Relaxed structures: I4/mmm TiAl3(001) on F-43m CdSe(100)

5 cells of TiAl3(001) on 4 of CdSe(100), with [2-10] along [01-1]; the film is strained by +1.3% and +1.3% in the plane and −0.5% along its normal. The learned potential PET-MAD placed the film on the substrate, for up to three pairs of terminations. DFT then relaxed up to 6 Å on each side of the interface, with the rest of the substrate held and the rest of the film rigid, and the same atoms of each slab alone.

The interface (45 Al, 32 Cd, 32 Se and 15 Ti atoms), relaxed in r2SCAN+rVV10:
124
Lattice="0 8.6421 0 -8.6421 0 0 0 0 48" pbc="T T F"
Cd -4.329 4.314 7.042
Cd -0.008 8.635 7.042
Se -2.452 -0.001 7.16
Se -6.773 4.32 7.16
Se -1.885 4.318 7.16
Se -6.206 8.639 7.16
Cd -6.486 2.158 8.717
Cd -2.165 2.159 8.72
Cd -6.486 6.48 8.72
Cd -2.165 6.479 8.717
Se -0.004 2.148 10.268
Se -4.327 2.174 10.268
Se -4.325 6.469 10.268
Se -0.006 6.495 10.268
Cd -4.321 0 11.784
Cd 0 0 11.784
Cd -4.321 4.321 11.784
Cd 0 4.321 11.784
Se -6.482 0 13.312
Se -2.16 0 13.312
Se -6.482 4.321 13.312
Se -2.16 4.321 13.312
Cd -6.482 2.16 14.84
Cd -2.16 2.16 14.84
Cd -6.482 6.482 14.84
Cd -2.16 6.482 14.84
Se -4.321 2.16 16.367
Se 0 2.16 16.367
Se -4.321 6.482 16.367
Se 0 6.482 16.367
Cd -4.321 0 17.895
Cd 0 0 17.895
Cd -4.321 4.321 17.895
Cd 0 4.321 17.895
Se -6.482 0 19.423
Se -2.16 0 19.423
Se -6.482 4.321 19.423
Se -2.16 4.321 19.423
Cd -6.482 2.16 20.951
Cd -2.16 2.16 20.951
Cd -6.482 6.482 20.951
Cd -2.16 6.482 20.951
Se -4.321 2.16 22.478
Se 0 2.16 22.478
Se -4.321 6.482 22.478
Se 0 6.482 22.478
Cd -4.321 0 24.006
Cd 0 0 24.006
Cd -4.321 4.321 24.006
Cd 0 4.321 24.006
Se -6.472 0.387 25.487
Se -6.49 4.109 25.538
Se -2.153 4.533 25.538
Se -2.171 8.256 25.487
Cd -2.152 2.07 26.291
Cd -6.493 6.573 26.29
Cd -6.399 0.543 28.24
Cd -6.383 3.513 28.221
Cd -2.264 5.129 28.221
Cd -2.244 8.099 28.24
Se -0.498 1.883 28.496
Se -3.678 2.579 28.525
Se -4.968 6.064 28.523
Se -8.147 6.763 28.496
Ti -0.003 0.001 30.356
Ti -5.169 1.781 30.448
Ti -1.769 3.328 30.394
Ti -6.879 5.317 30.394
Ti -3.48 6.864 30.447
Al -7.734 2.68 30.583
Al -0.914 5.965 30.583
Al -2.63 0.772 30.734
Al -4.324 4.323 30.732
Al -6.019 7.874 30.737
Al -6.929 0.897 32.62
Al -0.854 1.73 32.577
Al -3.459 2.583 32.618
Al -6.068 3.472 32.633
Al -0.003 4.323 32.582
Al -2.58 5.174 32.633
Al -5.189 6.062 32.618
Al -7.795 6.915 32.577
Al -1.72 7.748 32.62
Al -4.324 0.002 32.66
Al -0.003 0.002 34.699
Ti -2.592 0.868 34.69
Al -5.192 1.733 34.728
Ti -7.781 2.591 34.685
Al -1.727 3.459 34.707
Ti -4.324 4.323 34.691
Al -6.921 5.186 34.707
Ti -0.867 6.055 34.685
Al -3.457 6.912 34.728
Ti -6.056 7.777 34.69
Al -4.323 0.001 36.807
Al -6.919 0.867 36.808
Al -0.866 1.73 36.807
Al -3.462 2.596 36.808
Al -6.051 3.458 36.807
Al -0.005 4.324 36.808
Al -2.595 5.187 36.807
Al -5.19 6.053 36.808
Al -7.78 6.915 36.807
Al -1.733 7.781 36.808
Ti -0.003 0 38.947
Al -2.596 0.866 38.878
Ti -5.188 1.729 38.947
Al -7.782 2.595 38.878
Ti -1.731 3.457 38.947
Al -4.325 4.323 38.878
Ti -6.916 5.186 38.947
Al -0.868 6.051 38.878
Ti -3.46 6.914 38.947
Al -6.053 7.78 38.878
Al -4.325 0.004 40.961
Al -6.919 0.868 40.961
Al -0.868 1.733 40.961
Al -3.462 2.596 40.961
Al -6.053 3.461 40.961
Al -0.005 4.324 40.961
Al -2.597 5.19 40.961
Al -5.19 6.053 40.961
Al -7.782 6.918 40.961
Al -1.734 7.781 40.961

The strained slab of I4/mmm TiAl3(001) alone (45 Al and 15 Ti atoms), relaxed in r2SCAN+rVV10:
60
Lattice="0 8.6421 0 -8.6421 0 0 0 0 24" pbc="T T F"
Al -2.598 0.867 6.72
Al -7.783 2.595 6.719
Al -4.326 4.324 6.719
Al -0.869 6.052 6.72
Al -6.055 7.781 6.72
Ti -0.005 0.002 6.805
Ti -5.19 1.731 6.805
Ti -1.734 3.459 6.805
Ti -6.919 5.188 6.805
Ti -3.462 6.916 6.805
Al -4.326 0.003 8.884
Al -6.919 0.866 8.884
Al -0.869 1.731 8.884
Al -3.462 2.595 8.884
Al -6.054 3.459 8.884
Al -0.005 4.323 8.884
Al -2.597 5.188 8.884
Al -5.19 6.052 8.884
Al -7.783 6.916 8.884
Al -1.733 7.78 8.884
Al -0.005 0.002 10.987
Ti -2.597 0.866 11.039
Al -5.19 1.73 10.987
Ti -7.783 2.595 11.039
Al -1.733 3.459 10.987
Ti -4.326 4.323 11.039
Al -6.918 5.187 10.987
Ti -0.869 6.052 11.039
Al -3.462 6.916 10.987
Ti -6.054 7.78 11.039
Al -4.324 0.001 13.129
Al -6.92 0.867 13.13
Al -0.867 1.73 13.129
Al -3.463 2.596 13.13
Al -6.053 3.458 13.129
Al -0.006 4.324 13.13
Al -2.596 5.187 13.129
Al -5.191 6.053 13.13
Al -7.781 6.915 13.129
Al -1.734 7.781 13.13
Al -2.598 0.866 15.2
Al -7.783 2.595 15.2
Al -4.326 4.323 15.2
Al -0.869 6.051 15.2
Al -6.055 7.78 15.2
Ti -0.004 0.001 15.269
Ti -5.189 1.729 15.269
Ti -1.732 3.457 15.269
Ti -6.918 5.186 15.269
Ti -3.461 6.914 15.269
Al -4.326 0.005 17.283
Al -6.92 0.868 17.283
Al -0.869 1.733 17.283
Al -3.463 2.596 17.283
Al -6.055 3.461 17.283
Al -0.006 4.325 17.283
Al -2.598 5.19 17.283
Al -5.191 6.053 17.283
Al -7.783 6.918 17.283
Al -1.735 7.782 17.283

The interface (45 Al, 32 Cd, 32 Se and 15 Ti atoms), relaxed in r2SCAN+rVV10:
124
Lattice="0 8.6421 0 -8.6421 0 0 0 0 50.4" pbc="T T F"
Se -6.499 4.314 7.136
Se -2.178 8.635 7.136
Cd -2.158 1.644 9.01
Cd -6.486 2.676 9.02
Cd -6.479 5.965 9.01
Cd -2.165 6.997 9.02
Se -4.322 2.162 10.466
Se -0.007 2.163 10.473
Se -4.329 6.485 10.473
Se -0.001 6.483 10.466
Cd -8.619 0.001 12.013
Cd -4.342 0.005 12.016
Cd -4.298 4.322 12.013
Cd -0.021 4.327 12.016
Se -6.482 0 13.534
Se -2.16 0 13.534
Se -6.482 4.321 13.534
Se -2.16 4.321 13.534
Cd -6.482 2.16 15.062
Cd -2.16 2.16 15.062
Cd -6.482 6.482 15.062
Cd -2.16 6.482 15.062
Se -4.321 2.16 16.59
Se 0 2.16 16.59
Se -4.321 6.482 16.59
Se 0 6.482 16.59
Cd -4.321 0 18.118
Cd 0 0 18.118
Cd -4.321 4.321 18.118
Cd 0 4.321 18.118
Se -6.482 0 19.645
Se -2.16 0 19.645
Se -6.482 4.321 19.645
Se -2.16 4.321 19.645
Cd -6.482 2.16 21.173
Cd -2.16 2.16 21.173
Cd -6.482 6.482 21.173
Cd -2.16 6.482 21.173
Se -4.321 2.16 22.701
Se 0 2.16 22.701
Se -4.321 6.482 22.701
Se 0 6.482 22.701
Cd -4.321 0 24.228
Cd 0 0 24.228
Cd -4.321 4.321 24.228
Cd 0 4.321 24.228
Se -6.482 0 25.756
Se -2.16 0 25.756
Se -6.482 4.321 25.756
Se -2.16 4.321 25.756
Cd -6.348 2.116 27.299
Cd -2.245 2.188 27.272
Cd -6.615 6.526 27.3
Cd -2.076 6.454 27.27
Se -8.621 2.378 28.647
Se -4.341 6.258 28.647
Se -4.262 1.954 28.946
Se -0.062 6.688 28.947
Cd -0.607 0.469 30.315
Cd -5.044 4.243 30.335
Cd -7.923 4.398 30.331
Cd -3.715 8.171 30.309
Se -2.161 4.307 31.04
Se -6.483 8.629 31.029
Ti -4.771 0.856 32.745
Ti -1.269 2.591 32.714
Ti -3.064 6.018 32.713
Ti -8.203 7.754 32.742
Al -2.166 8.626 32.682
Al -7.343 1.741 32.809
Ti -6.487 4.306 32.843
Al -5.632 6.87 32.811
Al -3.918 3.421 32.879
Al -0.414 5.188 32.88
Al -0.446 0.853 34.869
Al -3.026 1.692 34.879
Al -5.624 2.567 34.915
Al -8.219 3.453 34.913
Al -2.166 4.304 34.889
Al -4.756 5.156 34.913
Al -7.351 6.042 34.915
Al -1.306 6.916 34.879
Al -3.886 7.755 34.87
Al -6.487 8.626 34.891
Al -4.758 0.847 36.987
Ti -7.353 1.713 37.008
Al -1.304 2.572 36.989
Ti -3.892 3.441 37.014
Al -6.487 4.304 37.016
Ti -0.441 5.168 37.014
Al -3.029 6.036 36.989
Ti -5.622 6.896 37.008
Al -8.217 7.761 36.987
Ti -2.166 8.625 36.995
Al -0.437 0.847 39.113
Al -3.032 1.713 39.114
Al -5.622 2.576 39.113
Al -8.218 3.442 39.114
Al -2.165 4.304 39.113
Al -4.761 5.17 39.114
Al -7.35 6.032 39.113
Al -1.304 6.898 39.114
Al -3.893 7.761 39.113
Al -6.489 8.627 39.114
Al -7.352 1.712 41.185
Al -3.896 3.441 41.185
Al -0.439 5.169 41.185
Al -5.624 6.897 41.185
Al -2.167 8.626 41.185
Ti -4.759 0.846 41.253
Ti -1.302 2.575 41.253
Ti -6.487 4.303 41.253
Ti -3.03 6.032 41.253
Ti -8.216 7.76 41.253
Al -0.439 0.85 43.268
Al -3.033 1.714 43.267
Al -5.624 2.579 43.268
Al -8.218 3.442 43.267
Al -2.167 4.307 43.268
Al -4.761 5.17 43.267
Al -7.353 6.036 43.268
Al -1.304 6.899 43.267
Al -3.896 7.764 43.268
Al -6.489 8.627 43.267

The interface (45 Al, 32 Cd, 32 Se and 15 Ti atoms), relaxed in r2SCAN+rVV10:
124
Lattice="0 8.6421 0 -8.6421 0 0 0 0 50.4" pbc="T T F"
Se -6.499 4.314 7.045
Se -2.178 8.635 7.045
Cd -2.158 1.644 8.919
Cd -6.486 2.676 8.929
Cd -6.479 5.965 8.919
Cd -2.165 6.997 8.929
Se -4.322 2.162 10.376
Se -0.007 2.163 10.382
Se -4.329 6.485 10.382
Se -0.001 6.483 10.376
Cd -8.619 0.001 11.923
Cd -4.342 0.005 11.925
Cd -4.298 4.322 11.923
Cd -0.021 4.327 11.925
Se -6.482 0 13.444
Se -2.16 0 13.444
Se -6.482 4.321 13.444
Se -2.16 4.321 13.444
Cd -6.482 2.16 14.971
Cd -2.16 2.16 14.971
Cd -6.482 6.482 14.971
Cd -2.16 6.482 14.971
Se -4.321 2.16 16.499
Se 0 2.16 16.499
Se -4.321 6.482 16.499
Se 0 6.482 16.499
Cd -4.321 0 18.027
Cd 0 0 18.027
Cd -4.321 4.321 18.027
Cd 0 4.321 18.027
Se -6.482 0 19.554
Se -2.16 0 19.554
Se -6.482 4.321 19.554
Se -2.16 4.321 19.554
Cd -6.482 2.16 21.082
Cd -2.16 2.16 21.082
Cd -6.482 6.482 21.082
Cd -2.16 6.482 21.082
Se -4.321 2.16 22.61
Se 0 2.16 22.61
Se -4.321 6.482 22.61
Se 0 6.482 22.61
Cd -4.321 0 24.138
Cd 0 0 24.138
Cd -4.321 4.321 24.138
Cd 0 4.321 24.138
Se -6.482 0 25.665
Se -2.16 0 25.665
Se -6.482 4.321 25.665
Se -2.16 4.321 25.665
Cd -2.257 2.186 27.15
Cd -6.379 2.135 27.15
Cd -2.266 6.444 27.23
Cd -6.377 6.519 27.23
Se -8.639 2.163 28.5
Se 0 6.486 28.578
Se -4.319 2.164 28.835
Se -4.322 6.483 28.948
Cd -0.733 0.146 30.022
Cd -7.911 4.187 30.019
Cd -3.654 0.14 30.487
Cd -4.991 4.187 30.488
Se -1.769 5.556 31.206
Se -6.874 7.418 31.206
Al -1.669 1.207 32.594
Al -6.973 3.127 32.594
Al -4.321 2.167 32.744
Al -7.785 0.489 32.862
Al -0.857 3.844 32.862
Al -3.475 4.717 32.87
Al -6.022 5.646 32.892
Al 0 6.488 32.929
Al -2.62 7.33 32.892
Al -5.168 8.258 32.871
Ti -6.051 1.36 34.732
Ti -2.592 2.974 34.732
Ti -7.753 4.755 34.768
Ti -4.321 6.488 34.799
Ti -0.889 8.22 34.767
Al -3.47 0.443 34.938
Al 0 2.167 34.935
Al -5.173 3.891 34.938
Al -1.731 5.588 34.932
Al -6.911 7.388 34.932
Al -7.779 0.445 36.934
Al -1.738 1.299 36.931
Al -4.321 2.167 36.933
Al -6.904 3.035 36.931
Al -0.864 3.889 36.934
Al -3.452 4.76 36.941
Al -6.049 5.629 36.941
Al 0 6.488 36.923
Al -2.594 7.346 36.941
Al -5.19 8.216 36.941
Ti -3.457 0.438 39.016
Ti 0 2.167 39.016
Ti -5.185 3.895 39.016
Ti -1.728 5.623 39.016
Ti -6.913 7.352 39.016
Al -6.052 1.303 39.08
Al -2.595 3.031 39.08
Al -7.78 4.76 39.08
Al -4.323 6.488 39.08
Al -0.866 8.216 39.08
Al -7.781 0.439 41.212
Al -1.731 1.305 41.212
Al -4.324 2.167 41.212
Al -6.916 3.033 41.212
Al -0.867 3.896 41.212
Al -3.459 4.761 41.212
Al -6.052 5.624 41.212
Al -0.002 6.49 41.212
Al -2.595 7.353 41.212
Al -5.188 8.218 41.212
Ti -6.053 1.302 43.244
Ti -2.596 3.03 43.244
Ti -7.782 4.758 43.244
Ti -4.325 6.487 43.244
Ti -0.868 8.215 43.244
Al -3.46 0.439 43.354
Al -0.003 2.167 43.354
Al -5.188 3.896 43.354
Al -1.731 5.624 43.354
Al -6.917 7.353 43.354

The strained slab of I4/mmm TiAl3(001) alone (45 Al and 15 Ti atoms), relaxed in r2SCAN+rVV10:
60
Lattice="0 8.6421 0 -8.6421 0 0 0 0 24" pbc="T T F"
Al -7.776 0.441 6.733
Al -1.726 1.305 6.733
Al -4.319 2.169 6.733
Al -6.911 3.034 6.733
Al -0.862 3.898 6.733
Al -3.455 4.762 6.733
Al -6.047 5.626 6.733
Al -8.64 6.49 6.733
Al -2.591 7.355 6.733
Al -5.183 8.219 6.733
Ti -6.048 1.305 8.707
Ti -2.591 3.033 8.707
Ti -7.776 4.762 8.707
Ti -4.319 6.49 8.707
Ti -0.862 8.219 8.707
Al -3.455 0.441 8.821
Al -8.64 2.169 8.821
Al -5.183 3.898 8.821
Al -1.727 5.626 8.821
Al -6.912 7.354 8.821
Al -7.777 0.44 10.861
Al -1.728 1.304 10.861
Al -4.32 2.168 10.861
Al -6.913 3.032 10.861
Al -0.863 3.897 10.861
Al -3.456 4.761 10.861
Al -6.048 5.625 10.861
Al 0.001 6.489 10.861
Al -2.592 7.354 10.861
Al -5.185 8.218 10.861
Ti -3.456 0.439 12.948
Ti 0.001 2.167 12.948
Ti -5.185 3.896 12.948
Ti -1.728 5.624 12.948
Ti -6.913 7.353 12.948
Al -6.051 1.304 13.012
Al -2.595 3.032 13.012
Al -7.78 4.76 13.012
Al -4.323 6.489 13.012
Al -0.866 8.217 13.012
Al -7.78 0.44 15.144
Al -1.731 1.305 15.144
Al -4.324 2.168 15.144
Al -6.916 3.034 15.144
Al -0.867 3.896 15.144
Al -3.459 4.762 15.144
Al -6.052 5.625 15.144
Al -0.002 6.491 15.144
Al -2.595 7.353 15.144
Al -5.188 8.219 15.144
Ti -6.053 1.302 17.176
Ti -2.596 3.031 17.176
Ti -7.782 4.759 17.176
Ti -4.325 6.487 17.176
Ti -0.868 8.216 17.176
Al -3.46 0.44 17.286
Al -0.003 2.168 17.286
Al -5.188 3.896 17.286
Al -1.731 5.625 17.286
Al -6.916 7.353 17.286
